Relaxed crystal structures

SmPdAl (Pnma), relaxed in r2SCAN:
{"group": "Pnma", "cell": {"a": 7.039, "b": 4.503, "c": 7.77}, "sites": [["Sm", "4c", 0.0375, 0.25, 0.1777], ["Pd", "4c", 0.2781, 0.25, 0.8818], ["Al", "4c", 0.1407, 0.25, 0.5636]]}

LiCaPd (Pnma), relaxed in r2SCAN:
{"group": "Pnma", "cell": {"a": 7.17, "b": 4.117, "c": 8.477}, "sites": [["Ca", "4c", 0.0346, 0.25, 0.1802], ["Li", "4c", 0.1321, 0.25, 0.5569], ["Pd", "4c", 0.2613, 0.25, 0.8746]]}
